Relaxed structures: Pbam Ca2SnO4(010) on Fm-3m CaO(100)

3 cells of Ca2SnO4(010) on 5 of CaO(100), with [001] along [011]; the film is strained by +3.7% and −1.7% in the plane and −0.9% along its normal. The learned potential PET-MAD placed the film on the substrate, for up to three pairs of terminations. DFT then relaxed up to 6 Å on each side of the interface, with the rest of the substrate held and the rest of the film rigid, and the same atoms of each slab alone.

The interface (64 Ca, 88 O and 12 Sn atoms), relaxed in r2SCAN+rVV10:
164
Lattice="3.3892 0 0 0 16.9459 0 0 0 50.4" pbc="T T F"
Ca 1.695 1.692 7.033
Ca 1.695 5.081 7.033
Ca 1.695 8.47 7.033
Ca 1.695 11.859 7.033
Ca 1.695 15.248 7.033
O 3.389 3.386 7.064
O 3.389 6.775 7.064
O 3.389 10.165 7.064
O 3.389 13.554 7.064
O 3.389 16.943 7.064
Ca 0.001 -0.001 9.399
O 1.694 1.694 9.409
Ca 0.001 3.388 9.399
O 1.694 5.084 9.409
Ca 0.001 6.777 9.399
O 1.694 8.473 9.409
Ca 0.001 10.166 9.399
O 1.694 11.862 9.409
Ca 0.001 13.556 9.399
O 1.694 15.251 9.409
O 0 0 11.791
Ca 1.695 1.695 11.791
O 0 3.389 11.791
Ca 1.695 5.084 11.791
O 0 6.778 11.791
Ca 1.695 8.473 11.791
O 0 10.168 11.791
Ca 1.695 11.862 11.791
O 0 13.557 11.791
Ca 1.695 15.251 11.791
Ca 0 0 14.187
O 1.695 1.695 14.187
Ca 0 3.389 14.187
O 1.695 5.084 14.187
Ca 0 6.778 14.187
O 1.695 8.473 14.187
Ca 0 10.168 14.187
O 1.695 11.862 14.187
Ca 0 13.557 14.187
O 1.695 15.251 14.187
O 0 0 16.584
Ca 1.695 1.695 16.584
O 0 3.389 16.584
Ca 1.695 5.084 16.584
O 0 6.778 16.584
Ca 1.695 8.473 16.584
O 0 10.168 16.584
Ca 1.695 11.862 16.584
O 0 13.557 16.584
Ca 1.695 15.251 16.584
Ca 0 0 18.98
O 1.695 1.695 18.98
Ca 0 3.389 18.98
O 1.695 5.084 18.98
Ca 0 6.778 18.98
O 1.695 8.473 18.98
Ca 0 10.168 18.98
O 1.695 11.862 18.98
Ca 0 13.557 18.98
O 1.695 15.251 18.98
Ca 1.695 1.771 21.305
O 0 3.424 21.336
O 0 6.723 21.328
Ca 1.695 8.459 21.3
O 0 16.887 21.318
Ca 1.695 5.041 21.383
O 0 10.198 21.377
Ca 1.695 15.251 21.37
Ca 1.695 11.846 21.524
O 0 13.595 21.594
O 1.695 1.758 23.504
O 1.695 8.386 23.525
Ca 0 0.196 23.614
Ca 0 6.828 23.68
Ca 0 9.919 23.79
Ca 0 3.217 24.045
O 1.695 5.012 24.02
O 1.695 11.627 23.985
Ca 0 13.727 24.154
O 1.695 15.475 24.192
O 0 0.75 25.767
O 0 6.58 25.864
O 0 12.565 25.993
Sn 1.695 5.32 26.117
Sn 1.695 11.303 26.112
O 0 9.946 26.215
Sn 1.695 16.436 26.24
O 0 3.979 26.37
O 0 15.297 26.749
Ca 0 2.089 27.794
Ca 0 7.812 27.763
O 1.695 0.457 28.031
O 1.695 6.075 28.001
O 1.695 11.734 28.083
Ca 0 13.43 28.056
O 1.695 3.3 29.049
O 1.695 8.942 29.036
O 1.695 14.642 29.112
Ca 0 4.962 29.212
Ca 0 10.597 29.224
Ca 0 16.287 29.231
O 0 1.268 30.492
O 0 6.917 30.48
O 0 12.555 30.477
Sn 1.694 2.543 30.93
Sn 1.694 8.192 30.93
Sn 1.694 13.841 30.93
O 0.002 3.822 31.403
O 0.002 9.471 31.403
O 0.002 15.12 31.403
Ca 0.001 0.141 32.675
Ca 0.001 5.79 32.675
Ca 0.001 11.438 32.675
O 1.695 1.779 32.792
O 1.695 7.427 32.792
O 1.695 13.076 32.792
O 1.696 4.603 33.862
O 1.696 10.252 33.862
O 1.696 15.9 33.862
Ca 0.001 2.965 33.979
Ca 0.001 8.614 33.979
Ca 0.001 14.262 33.979
O 0.002 0.999 35.251
O 0.002 6.647 35.251
O 0.002 12.296 35.251
Sn 1.696 5.369 35.724
Sn 1.696 11.018 35.724
Sn 1.696 16.666 35.724
O 3.389 4.09 36.198
O 3.389 9.739 36.198
O 3.389 15.388 36.198
Ca 0 2.123 37.47
Ca 0 7.771 37.47
Ca 0 13.42 37.47
O 1.695 0.486 37.586
O 1.695 6.134 37.586
O 1.695 11.783 37.586
O 1.694 3.309 38.658
O 1.694 8.958 38.658
O 1.694 14.607 38.658
Ca 0 4.947 38.774
Ca 0 10.596 38.774
Ca 0 16.244 38.774
O 3.388 1.26 40.041
O 3.388 6.908 40.041
O 3.388 12.557 40.041
Sn 1.694 2.539 40.515
Sn 1.694 8.188 40.515
Sn 1.694 13.837 40.515
O 0 3.812 40.951
O 0 9.461 40.951
O 0 15.11 40.951
Ca 0.002 0.141 42.25
Ca 0.002 5.79 42.25
Ca 0.002 11.439 42.25
O 1.695 1.801 42.402
O 1.695 7.45 42.402
O 1.695 13.099 42.402
Ca 0.001 3.198 43.375
O 1.696 4.627 43.371
Ca 0.001 8.847 43.375
O 1.696 10.275 43.371
Ca 0.001 14.496 43.375
O 1.696 15.924 43.371

The strained slab of Pbam Ca2SnO4(010) alone (24 Ca, 48 O and 12 Sn atoms), relaxed in r2SCAN+rVV10:
84
Lattice="3.3892 0 0 0 16.9459 0 0 0 30.72" pbc="T T F"
O 0.001 0.795 6.521
O 0.001 6.444 6.521
O 0.001 12.092 6.521
Sn 1.695 5.334 7.094
Sn 1.695 10.982 7.094
Sn 1.696 16.631 7.094
O 0.001 4.075 7.506
O 0.001 9.724 7.505
O 0.001 15.373 7.505
Ca 0.001 2.129 8.678
Ca 0.001 7.777 8.678
Ca 0.001 13.426 8.678
O 1.696 0.507 8.909
O 1.696 6.156 8.91
O 1.695 11.805 8.91
O 1.696 3.317 9.913
O 1.696 8.965 9.913
O 1.696 14.614 9.913
Ca 0.001 4.955 10.083
Ca 0.001 10.604 10.083
Ca 0.001 16.253 10.083
O 0.001 1.262 11.326
O 0.001 6.91 11.326
O 0.001 12.559 11.326
Sn 1.695 2.538 11.772
Sn 1.695 8.187 11.772
Sn 1.695 13.835 11.772
O 0.002 3.817 12.245
O 0.002 9.466 12.245
O 0.002 15.114 12.245
Ca 0.002 0.136 13.518
Ca 0.002 5.784 13.518
Ca 0.002 11.433 13.518
O 1.696 1.773 13.634
O 1.696 7.422 13.634
O 1.696 13.071 13.634
O 1.697 4.598 14.705
O 1.697 10.246 14.705
O 1.697 15.895 14.705
Ca 0.001 2.96 14.822
Ca 0.001 8.608 14.822
Ca 0.001 14.257 14.822
O 0.002 0.994 16.094
O 0.002 6.642 16.094
O 0.002 12.291 16.094
Sn 1.696 5.364 16.567
Sn 1.696 11.012 16.567
Sn 1.696 16.661 16.567
O 0 4.085 17.041
O 0 9.734 17.041
O 0 15.382 17.041
Ca 0.001 2.117 18.312
Ca 0.001 7.766 18.312
Ca 0.001 13.415 18.312
O 1.696 0.48 18.429
O 1.696 6.129 18.429
O 1.696 11.777 18.429
O 1.695 3.304 19.501
O 1.695 8.953 19.501
O 1.695 14.601 19.501
Ca 0.001 4.942 19.616
Ca 0.001 10.59 19.616
Ca 0.001 16.239 19.616
O 3.388 1.254 20.884
O 3.388 6.903 20.884
O 3.388 12.552 20.884
Sn 1.694 2.534 21.358
Sn 1.694 8.183 21.358
Sn 1.694 13.831 21.358
O 0.001 3.807 21.794
O 0.001 9.456 21.794
O 0.001 15.104 21.794
Ca 0.003 0.136 23.092
Ca 0.003 5.785 23.092
Ca 0.003 11.433 23.092
O 1.695 1.796 23.244
O 1.695 7.445 23.244
O 1.695 13.093 23.244
Ca 0.002 3.193 24.218
O 1.697 4.621 24.213
Ca 0.002 8.842 24.218
O 1.697 10.27 24.213
Ca 0.002 14.49 24.218
O 1.697 15.918 24.213

The interface (64 Ca, 88 O and 12 Sn atoms), relaxed in r2SCAN+rVV10:
164
Lattice="3.3892 0 0 0 16.9459 0 0 0 50.4" pbc="T T F"
Ca 1.695 1.692 6.792
O 3.389 3.386 6.824
Ca 1.695 5.081 6.792
O 3.389 6.775 6.824
Ca 1.695 8.47 6.792
O 3.389 10.165 6.824
Ca 1.695 11.859 6.792
O 3.389 13.554 6.824
Ca 1.695 15.248 6.792
O 3.389 16.943 6.824
Ca 0.001 -0.001 9.158
O 1.694 1.694 9.168
Ca 0.001 3.388 9.158
O 1.694 5.084 9.168
Ca 0.001 6.777 9.158
O 1.694 8.473 9.168
Ca 0.001 10.166 9.158
O 1.694 11.862 9.168
Ca 0.001 13.556 9.158
O 1.694 15.251 9.168
O 0 0 11.55
Ca 1.695 1.695 11.55
O 0 3.389 11.55
Ca 1.695 5.084 11.55
O 0 6.778 11.55
Ca 1.695 8.473 11.55
O 0 10.168 11.55
Ca 1.695 11.862 11.55
O 0 13.557 11.55
Ca 1.695 15.251 11.55
Ca 0 0 13.947
O 1.695 1.695 13.947
Ca 0 3.389 13.947
O 1.695 5.084 13.947
Ca 0 6.778 13.947
O 1.695 8.473 13.947
Ca 0 10.168 13.947
O 1.695 11.862 13.947
Ca 0 13.557 13.947
O 1.695 15.251 13.947
O 0 0 16.343
Ca 1.695 1.695 16.343
O 0 3.389 16.343
Ca 1.695 5.084 16.343
O 0 6.778 16.343
Ca 1.695 8.473 16.343
O 0 10.168 16.343
Ca 1.695 11.862 16.343
O 0 13.557 16.343
Ca 1.695 15.251 16.343
Ca 0 0 18.74
O 1.695 1.695 18.74
Ca 0 3.389 18.74
O 1.695 5.084 18.74
Ca 0 6.778 18.74
O 1.695 8.473 18.74
Ca 0 10.168 18.74
O 1.695 11.862 18.74
Ca 0 13.557 18.74
O 1.695 15.251 18.74
O 0 0.005 21.132
O 0 3.361 21.108
Ca 1.695 5.082 21.066
O 0 6.798 21.136
Ca 1.695 11.821 21.142
O 0 13.565 21.075
Ca 1.695 15.291 21.082
Ca 1.695 1.685 21.15
Ca 1.695 8.483 21.23
O 0 10.165 21.214
O 1.695 5 23.309
Ca 0.001 13.635 23.3
Ca 0.001 3.44 23.441
O 1.695 15.203 23.438
Ca 0.001 6.585 23.511
O 1.695 12.02 23.506
O 1.695 1.75 23.592
Ca 0.001 16.867 23.608
O 1.695 8.42 23.776
Ca 0.001 10.256 23.803
O 0.001 5.998 25.818
Ca 1.696 12.702 25.835
O 0.001 0.095 25.869
Ca 1.696 1.63 25.912
O 0.001 11.215 25.932
Ca 1.696 7.513 25.955
O 0.001 3.065 26.792
O 0.001 14.149 26.79
Ca 1.696 4.776 26.907
Ca 1.696 15.86 26.912
O 0.001 8.692 27.058
Ca 1.696 10.269 27.253
O 1.696 0.993 28.271
O 1.696 6.616 28.378
O 1.696 12.248 28.357
Sn 0.002 2.287 28.711
Sn 0.002 13.539 28.736
Sn 0.001 7.864 28.87
O 1.696 3.551 29.167
O 1.696 14.833 29.152
O 1.696 9.143 29.372
Ca 1.696 5.458 30.518
Ca 1.696 16.793 30.461
O 0.002 1.495 30.58
Ca 1.697 11.149 30.569
O 0.002 12.8 30.616
O 0.002 7.083 30.702
O 0.002 4.296 31.693
O 0.002 9.944 31.693
O 0.002 15.593 31.693
Ca 1.696 2.658 31.81
Ca 1.696 8.306 31.81
Ca 1.696 13.955 31.81
O 1.697 0.691 33.082
O 1.697 6.34 33.082
O 1.697 11.989 33.082
Sn 0.002 5.061 33.555
Sn 0.002 10.71 33.555
Sn 0.002 16.359 33.555
O 1.695 3.783 34.029
O 1.695 9.431 34.029
O 1.695 15.08 34.029
Ca 1.695 1.815 35.3
Ca 1.695 7.464 35.3
Ca 1.695 13.112 35.3
O 0.001 0.178 35.417
O 0.001 5.827 35.417
O 0.001 11.475 35.417
O 0 3.002 36.489
O 0 8.651 36.489
O 0 14.299 36.489
Ca 1.695 4.64 36.605
Ca 1.695 10.288 36.605
Ca 1.695 15.937 36.605
O 1.695 0.958 37.877
O 1.695 6.606 37.877
O 1.695 12.255 37.877
Sn 0 2.236 38.35
Sn 0 7.885 38.35
Sn 0 13.533 38.35
O 1.696 3.512 38.793
O 1.696 9.161 38.793
O 1.696 14.809 38.793
Ca 1.695 5.468 40.033
Ca 1.695 11.117 40.033
Ca 1.695 16.765 40.033
O 3.389 1.456 40.209
O 3.389 7.105 40.209
O 3.389 12.753 40.209
O 0.001 4.266 41.208
O 0.001 9.914 41.208
O 0.001 15.563 41.208
Ca 1.696 2.648 41.446
Ca 1.696 8.296 41.446
Ca 1.696 13.945 41.446
O 1.696 0.707 42.63
O 1.696 6.355 42.63
O 1.696 12.004 42.63
Sn 3.389 5.093 43.023
Sn 3.389 10.741 43.023
Sn 3.389 16.39 43.023
O 1.694 3.984 43.616
O 1.694 9.633 43.616
O 1.694 15.281 43.616

The strained slab of Pbam Ca2SnO4(010) alone (24 Ca, 48 O and 12 Sn atoms), relaxed in r2SCAN+rVV10:
84
Lattice="3.3892 0 0 0 16.9459 0 0 0 30.72" pbc="T T F"
O 0.002 0.155 6.514
Ca 1.697 1.585 6.522
O 0.002 5.803 6.514
Ca 1.697 7.233 6.522
O 0.002 11.452 6.514
Ca 1.697 12.882 6.522
O 0.003 2.982 7.48
O 0.003 8.631 7.48
O 0.003 14.279 7.48
Ca 1.697 4.644 7.636
Ca 1.697 10.293 7.637
Ca 1.697 15.941 7.636
O 1.697 0.976 8.926
O 1.697 6.625 8.926
O 1.697 12.274 8.926
Sn 0.002 2.25 9.371
Sn 0.002 7.899 9.371
Sn 0.002 13.547 9.371
O 1.697 3.528 9.837
O 1.697 9.177 9.837
O 1.697 14.825 9.837
Ca 1.697 5.487 11.114
Ca 1.697 11.136 11.114
Ca 1.697 16.785 11.114
O 0.002 1.478 11.228
O 0.002 7.127 11.228
O 0.002 12.775 11.228
O 0.003 4.3 12.286
O 0.003 9.949 12.286
O 0.003 15.597 12.286
Ca 1.696 2.662 12.403
Ca 1.696 8.311 12.403
Ca 1.696 13.959 12.403
O 1.697 0.696 13.675
O 1.697 6.345 13.675
O 1.697 11.993 13.675
Sn 0.002 5.066 14.148
Sn 0.002 10.714 14.148
Sn 0.002 16.363 14.148
O 1.695 3.787 14.622
O 1.695 9.436 14.622
O 1.695 15.085 14.622
Ca 1.696 1.82 15.893
Ca 1.696 7.468 15.893
Ca 1.696 13.117 15.893
O 0.002 0.182 16.01
O 0.002 5.831 16.01
O 0.002 11.48 16.01
O 0.001 3.006 17.082
O 0.001 8.655 17.082
O 0.001 14.304 17.082
Ca 1.696 4.644 17.197
Ca 1.696 10.293 17.197
Ca 1.696 15.941 17.197
O 1.695 0.962 18.47
O 1.695 6.611 18.47
O 1.695 12.259 18.47
Sn 0.001 2.24 18.943
Sn 0.001 7.889 18.943
Sn 0.001 13.537 18.943
O 1.697 3.516 19.386
O 1.697 9.165 19.386
O 1.697 14.813 19.386
Ca 1.696 5.472 20.626
Ca 1.696 11.121 20.626
Ca 1.696 16.77 20.626
O 0 1.46 20.802
O 0 7.109 20.802
O 0 12.758 20.802
O 0.001 4.27 21.801
O 0.001 9.918 21.801
O 0.001 15.567 21.801
Ca 1.697 2.652 22.039
Ca 1.697 8.301 22.039
Ca 1.697 13.95 22.039
O 1.697 0.711 23.223
O 1.697 6.359 23.223
O 1.697 12.008 23.223
Sn 0 5.097 23.615
Sn 0 10.745 23.615
Sn 0 16.394 23.615
O 1.695 3.989 24.209
O 1.695 9.637 24.209
O 1.695 15.286 24.209

The interface (64 Ca, 88 O and 12 Sn atoms), relaxed in r2SCAN+rVV10:
164
Lattice="3.3892 0 0 0 16.9459 0 0 0 50.4" pbc="T T F"
Ca 1.695 1.692 6.738
Ca 1.695 5.081 6.738
Ca 1.695 8.47 6.738
Ca 1.695 11.859 6.738
Ca 1.695 15.248 6.738
O 3.389 3.386 6.769
O 3.389 6.775 6.769
O 3.389 10.165 6.769
O 3.389 13.554 6.769
O 3.389 16.943 6.769
Ca 0.001 -0.001 9.104
O 1.694 1.694 9.114
Ca 0.001 3.388 9.104
O 1.694 5.084 9.114
Ca 0.001 6.777 9.104
O 1.694 8.473 9.114
Ca 0.001 10.166 9.104
O 1.694 11.862 9.114
Ca 0.001 13.556 9.104
O 1.694 15.251 9.114
O 0 0 11.496
Ca 1.695 1.695 11.496
O 0 3.389 11.496
Ca 1.695 5.084 11.496
O 0 6.778 11.496
Ca 1.695 8.473 11.496
O 0 10.168 11.496
Ca 1.695 11.862 11.496
O 0 13.557 11.496
Ca 1.695 15.251 11.496
Ca 0 0 13.892
O 1.695 1.695 13.892
Ca 0 3.389 13.892
O 1.695 5.084 13.892
Ca 0 6.778 13.892
O 1.695 8.473 13.892
Ca 0 10.168 13.892
O 1.695 11.862 13.892
Ca 0 13.557 13.892
O 1.695 15.251 13.892
O 0 0 16.289
Ca 1.695 1.695 16.289
O 0 3.389 16.289
Ca 1.695 5.084 16.289
O 0 6.778 16.289
Ca 1.695 8.473 16.289
O 0 10.168 16.289
Ca 1.695 11.862 16.289
O 0 13.557 16.289
Ca 1.695 15.251 16.289
Ca 0 0 18.685
O 1.695 1.695 18.685
Ca 0 3.389 18.685
O 1.695 5.084 18.685
Ca 0 6.778 18.685
O 1.695 8.473 18.685
Ca 0 10.168 18.685
O 1.695 11.862 18.685
Ca 0 13.557 18.685
O 1.695 15.251 18.685
Ca 1.695 1.654 21.012
O 0 3.404 21.02
Ca 1.695 11.872 21.009
Ca 1.695 5.123 21.104
O 0 10.136 21.068
O 0 13.586 21.071
Ca 1.695 15.249 21.114
O 0 16.928 21.074
O 0 6.786 21.186
Ca 1.695 8.47 21.161
Ca 0.001 3.308 23.249
O 1.695 11.908 23.226
O 1.695 1.734 23.293
Ca 0.001 10.336 23.424
Ca 0.001 13.467 23.444
Ca 0.001 0.096 23.523
O 1.695 4.935 23.515
O 1.695 15.201 23.609
Ca 0 6.733 23.748
O 1.695 8.568 23.738
O 0.001 10.959 25.755
O 0.001 16.851 25.785
Ca 1.696 4.347 25.944
O 0.001 5.74 25.857
Ca 1.696 15.45 25.95
Ca 1.696 9.579 25.994
O 1.696 13.387 26.951
O 1.696 2.261 27.063
O 1.696 7.808 27.302
Sn 0.001 0.935 27.506
Sn 0.001 12.084 27.456
Sn 0.001 6.541 27.695
O 1.696 5.264 28.136
O 1.696 10.887 28.082
O 1.696 16.61 28.069
Ca 1.696 3.29 29.341
O 0.001 12.968 29.298
Ca 1.696 14.591 29.285
O 0.001 1.676 29.385
Ca 1.696 8.948 29.412
O 0.001 7.307 29.539
O 0.002 4.48 30.509
O 0.002 10.162 30.515
O 0.002 15.768 30.492
Ca 1.696 0.466 30.574
Ca 1.696 11.794 30.558
Ca 1.696 6.107 30.663
O 1.696 2.43 31.881
O 1.696 8.078 31.881
O 1.696 13.727 31.881
Sn 0.001 3.708 32.354
Sn 0.001 9.357 32.354
Sn 0.001 15.005 32.354
O 1.698 4.987 32.828
O 1.698 10.636 32.828
O 1.698 16.284 32.828
Ca 1.697 1.305 34.1
Ca 1.697 6.954 34.1
Ca 1.697 12.603 34.1
O 0.002 2.943 34.216
O 0.002 8.592 34.216
O 0.002 14.241 34.216
O 0.003 0.119 35.287
O 0.003 5.768 35.287
O 0.003 11.416 35.287
Ca 1.697 4.13 35.404
Ca 1.697 9.778 35.404
Ca 1.697 15.427 35.404
O 1.698 2.163 36.676
O 1.698 7.812 36.676
O 1.698 13.461 36.676
Sn 0.003 0.885 37.149
Sn 0.003 6.534 37.149
Sn 0.003 12.182 37.149
O 1.695 5.255 37.623
O 1.695 10.903 37.623
O 1.695 16.552 37.623
Ca 1.696 3.287 38.894
Ca 1.696 8.936 38.894
Ca 1.696 14.584 38.894
O 0.001 1.659 38.995
O 0.001 7.308 38.995
O 0.001 12.956 38.995
Ca 1.696 0.457 40.148
O 0.001 4.487 40.091
Ca 1.696 6.106 40.148
O 0.001 10.135 40.091
Ca 1.696 11.755 40.148
O 0.001 15.784 40.091
O 1.695 2.453 41.382
O 1.695 8.101 41.382
O 1.695 13.75 41.382
Sn 0.001 3.71 41.956
Sn 0.001 9.358 41.956
Sn 0.001 15.007 41.956
O 1.698 5.016 42.384
O 1.698 10.664 42.384
O 1.698 16.313 42.384
Ca 1.695 1.37 43.458
Ca 1.695 7.018 43.458
Ca 1.695 12.667 43.458
O 3.388 2.676 43.68
O 3.388 8.325 43.68
O 3.388 13.973 43.68

The strained slab of Pbam Ca2SnO4(010) alone (24 Ca, 48 O and 12 Sn atoms), relaxed in r2SCAN+rVV10:
84
Lattice="3.3892 0 0 0 16.9459 0 0 0 32" pbc="T T F"
O 0 5.514 7.069
O 0 11.163 7.07
O 0 16.811 7.07
Ca 1.696 4.208 7.292
Ca 1.696 9.857 7.293
Ca 1.696 15.506 7.293
O 1.699 2.205 8.365
O 1.699 7.855 8.366
O 1.699 13.503 8.366
Sn 0.002 0.9 8.793
Sn 0.002 6.548 8.792
Sn 0.002 12.197 8.793
O 1.696 5.291 9.368
O 1.696 10.94 9.368
O 1.696 16.589 9.368
Ca 1.698 3.295 10.604
Ca 1.698 8.944 10.603
Ca 1.698 14.593 10.604
O 0.002 1.675 10.657
O 0.002 7.324 10.659
O 0.002 12.974 10.658
Ca 1.697 0.476 11.85
O 0.002 4.494 11.758
O 0.002 10.142 11.758
Ca 1.697 11.773 11.85
O 0.002 15.791 11.758
Ca 1.697 6.125 11.851
O 1.697 2.438 13.132
O 1.697 8.087 13.132
O 1.697 13.736 13.132
Sn 0.002 3.717 13.605
Sn 0.002 9.365 13.605
Sn 0.002 15.014 13.605
O 1.699 4.996 14.078
O 1.699 10.644 14.078
O 1.699 16.293 14.078
Ca 1.698 1.314 15.351
Ca 1.698 6.963 15.351
Ca 1.698 12.611 15.351
O 0.004 2.952 15.467
O 0.004 8.601 15.467
O 0.004 14.249 15.467
O 0.004 0.128 16.538
O 0.004 5.777 16.538
O 0.004 11.425 16.538
Ca 1.698 4.138 16.655
Ca 1.698 9.787 16.655
Ca 1.698 15.436 16.655
O 1.699 2.172 17.927
O 1.699 7.821 17.927
O 1.699 13.47 17.927
Sn 0.004 0.894 18.4
Sn 0.004 6.542 18.4
Sn 0.004 12.191 18.4
O 1.697 5.264 18.874
O 1.697 10.912 18.874
O 1.697 16.561 18.874
Ca 1.697 3.296 20.145
Ca 1.697 8.945 20.145
Ca 1.697 14.593 20.145
O 0.002 1.668 20.246
O 0.002 7.316 20.246
O 0.002 12.965 20.246
O 0.003 4.496 21.342
O 0.003 10.144 21.342
O 0.003 15.793 21.342
Ca 1.698 0.466 21.399
Ca 1.698 6.115 21.399
Ca 1.698 11.763 21.399
O 1.696 2.461 22.633
O 1.696 8.11 22.633
O 1.696 13.759 22.633
Sn 0.003 3.718 23.207
Sn 0.003 9.367 23.207
Sn 0.003 15.016 23.207
O 1.699 5.025 23.635
O 1.699 10.673 23.635
O 1.699 16.322 23.635
Ca 1.696 1.378 24.709
Ca 1.696 7.027 24.709
Ca 1.696 12.676 24.709
O 0.001 2.685 24.93
O 0.001 8.333 24.93
O 0.001 13.982 24.93
